Relaxed structures: Fm-3m KF(100) on P-4m2 Si3Ge(110) [diamond structure (100)]

2 cells of KF(100) on 1 of Si3Ge(110), with [010] along [1-10]; the film is strained by +4.2% and +3.7% in the plane and −1.3% along its normal. The learned potential PET-MAD placed the film on the substrate, for up to three pairs of terminations. DFT then relaxed up to 6 Å on each side of the interface, with the rest of the substrate held and the rest of the film rigid, and the same atoms of each slab alone.

The interface (14 F, 9 Ge, 4 H, 14 K and 27 Si atoms), relaxed in r2SCAN+rVV10:
68
Lattice="5.4703 0 0 0 5.496 0 0 0 56" pbc="T T F"
H 4.898 2.247 6.549
H 3.178 0.546 6.561
Si 4.037 1.403 7.423
H 0.777 4.768 7.806
H 1.964 3.559 7.942
Ge 5.4 0.075 8.787
Si 2.777 2.713 8.845
Si 1.349 1.402 10.158
Si 4.128 4.1 10.159
Si 0.01 2.757 11.537
Ge 2.733 5.491 11.519
Si 4.099 1.41 12.89
Si 1.377 4.093 12.899
Ge 0 0 14.262
Si 2.735 2.748 14.262
Si 1.368 1.401 15.63
Si 4.103 4.095 15.63
Ge 2.735 0 16.997
Si 0 2.748 16.997
Si 4.103 1.401 18.365
Si 1.368 4.095 18.365
Ge 0 0 19.733
Si 2.735 2.748 19.733
Si 1.368 1.401 21.1
Si 4.103 4.095 21.1
Ge 2.735 0 22.468
Si 0 2.748 22.468
Si 4.103 1.401 23.835
Si 1.368 4.095 23.835
Ge 0 0 25.203
Si 2.735 2.748 25.203
Si 1.373 1.4 26.589
Si 4.102 4.09 26.564
Si 5.456 2.753 27.938
Ge 2.747 5.475 27.949
Si 4.122 1.387 29.348
Si 1.35 4.092 29.346
Si 2.514 2.516 30.72
Ge 0.277 0.26 30.814
Si 4.128 4.06 31.379
F 4.143 4.008 33.211
K 4.088 1.278 33.638
K 1.387 4.006 33.638
F 1.393 1.267 34.037
F 4.116 1.244 36.356
F 1.386 3.994 36.355
K 4.121 3.993 36.395
K 1.379 1.243 36.453
F 1.383 1.24 39.004
K 4.118 1.24 39.004
K 1.383 3.988 39.004
F 4.118 3.988 39.004
K 1.383 1.24 41.609
F 4.118 1.24 41.609
F 1.383 3.988 41.609
K 4.118 3.988 41.609
F 1.383 1.24 44.215
K 4.118 1.24 44.215
K 1.383 3.988 44.215
F 4.118 3.988 44.215
K 1.393 1.248 46.826
F 4.114 1.241 46.839
F 1.379 3.989 46.839
K 4.128 3.996 46.826
F 1.381 1.237 49.416
K 4.117 1.24 49.435
K 1.382 3.988 49.435
F 4.116 3.985 49.416

The strained slab of Fm-3m KF(100) alone (14 F and 14 K atoms), relaxed in r2SCAN+rVV10:
28
Lattice="5.4703 0 0 0 5.496 0 0 0 28.8" pbc="T T F"
F 1.409 1.25 6.593
K 4.153 1.252 6.57
K 1.414 4.004 6.573
F 4.144 4 6.59
F 4.145 1.249 9.172
K 1.417 1.25 9.182
F 1.409 3.999 9.176
K 4.147 3.995 9.19
F 1.406 1.241 11.8
K 4.142 1.241 11.8
K 1.406 3.989 11.8
F 4.142 3.989 11.8
K 1.406 1.241 14.405
F 4.142 1.241 14.405
F 1.406 3.989 14.405
K 4.142 3.989 14.405
F 1.406 1.241 17.01
K 4.142 1.241 17.01
K 1.406 3.989 17.01
F 4.142 3.989 17.01
K 1.416 1.249 19.622
F 4.138 1.241 19.634
F 1.403 3.989 19.634
K 4.151 3.997 19.622
F 1.404 1.238 22.212
K 4.141 1.24 22.23
K 1.406 3.989 22.23
F 4.139 3.986 22.212
